Relaxed surfaces of LiNdSe2 (R-3m)

Miller indices refer to the conventional cell with roughly a = 4.2 Å, c = 18.7 Å. A slab's termination, or an adsorbate's site, needn't be the most stable one. Unless it was free, the lattice is the bulk crystal's, which may come from another functional.

A (0001) slab (4 Li, 4 Nd and 8 Se atoms), relaxed in r2SCAN+rVV10:
16
Lattice="4.1794 0 0 0 7.2389 0 0 0 28.4813" pbc="T T F"
Li 0 0.072 8.407
Se 2.09 6.108 9.244
Se 0 2.354 9.37
Nd 0 4.792 10.916
Nd 2.09 1.227 11.089
Se 2.09 3.686 12.66
Se 0 7.165 12.714
Li 2.09 6.008 14.157
Li 0 2.437 14.325
Se 2.09 1.28 15.768
Se 0 4.76 15.822
Nd 0 7.218 17.392
Nd 2.09 3.654 17.565
Se 2.09 6.092 19.111
Se 0 2.337 19.238
Li 2.09 1.135 20.075

A (0001) slab (2 Li, 2 Nd and 4 Se atoms), relaxed in r2SCAN+rVV10 with the first 4 atoms held:
8
Lattice="4.1794 0 0 -2.0897 3.6195 0 0 0 26.9302" pbc="T T F"
Nd 2.09 1.206 11
Se 0 0 12.69
Li 0 2.413 14.241
Se 2.09 1.206 15.792
Li 0 0 8.379
Se 0 2.413 9.07
Nd 0 0 17.609
Se 0 2.413 19.143

A (10-17) slab (14 Li, 14 Nd and 28 Se atoms), relaxed in r2SCAN+rVV10:
56
Lattice="8.3588 0 0 -2.0897 10.6454 0 0 0 30.9441" pbc="T T F"
Se -0.062 8.616 8.238
Se 4.242 8.613 8.247
Li 6.266 10.124 8.174
Nd 2.086 6.719 8.955
Nd 6.275 6.637 9.07
Se 0.036 4.726 9.396
Se 4.145 4.741 9.39
Li 6.179 3.102 10.133
Li 2.138 3.17 10.128
Se -0.005 0.982 10.345
Se 4.187 1.035 10.474
Nd 0.031 9.681 10.973
Nd 4.152 9.667 10.983
Se 2.084 7.645 11.636
Se 6.277 7.673 11.702
Li 0.028 5.662 12.019
Li 4.154 5.68 12.056
Se 2.088 3.837 12.692
Se 6.271 3.839 12.669
Nd -0.001 1.837 13.24
Nd 4.18 1.826 13.287
Se -0.011 10.492 13.829
Se 4.191 10.489 13.84
Li 2.075 8.608 14.409
Li 6.284 8.616 14.358
Se 0.012 6.732 14.909
Se 4.167 6.709 14.855
Nd 2.089 4.717 15.488
Nd 6.27 4.738 15.457
Se -0.012 2.723 16.035
Se 4.192 2.745 16.089
Li 6.284 0.847 16.535
Li 2.075 0.839 16.586
Se 2.078 9.611 17.104
Se 6.281 9.608 17.115
Nd 0.001 7.618 17.705
Nd 4.179 7.629 17.657
Se 2.088 5.616 18.275
Se 6.271 5.618 18.252
Li -0.028 3.793 18.925
Li 4.205 3.775 18.888
Se 2.081 1.781 19.242
Se 6.275 1.81 19.309
Nd 2.117 10.433 19.961
Nd 6.238 10.42 19.971
Se 4.172 8.42 20.47
Se 0.005 8.473 20.599
Li 6.221 6.285 20.816
Li 2.18 6.353 20.811
Se -0.036 4.729 21.548
Se 4.214 4.714 21.554
Nd 2.084 2.818 21.874
Nd 6.273 2.736 21.989
Se 0.062 0.839 22.706
Se 4.117 0.842 22.697
Li 0.003 9.976 22.77

A (10-14) slab (5 Li, 5 Nd and 10 Se atoms), relaxed in r2SCAN+rVV10:
20
Lattice="4.1794 0 0 0 8.0802 0 0 0 27.2144" pbc="T T F"
Se 0 3.919 7.733
Se 0 7.92 7.739
Nd 2.09 1.83 7.89
Li 2.09 6.134 7.989
Li 0 8.059 10.505
Se 2.09 1.967 10.73
Nd 0 4.069 10.659
Se 2.09 6.137 10.666
Se 0 0.199 13.602
Li 2.09 2.162 13.607
Se 0 4.125 13.613
Nd 2.09 6.202 13.607
Se 2.09 2.357 16.485
Se 2.09 6.266 16.548
Nd 0 0.255 16.555
Li 0 4.344 16.709
Li 2.09 6.27 19.225
Nd 2.09 2.494 19.324
Se 0 0.405 19.482
Se 0 4.484 19.476
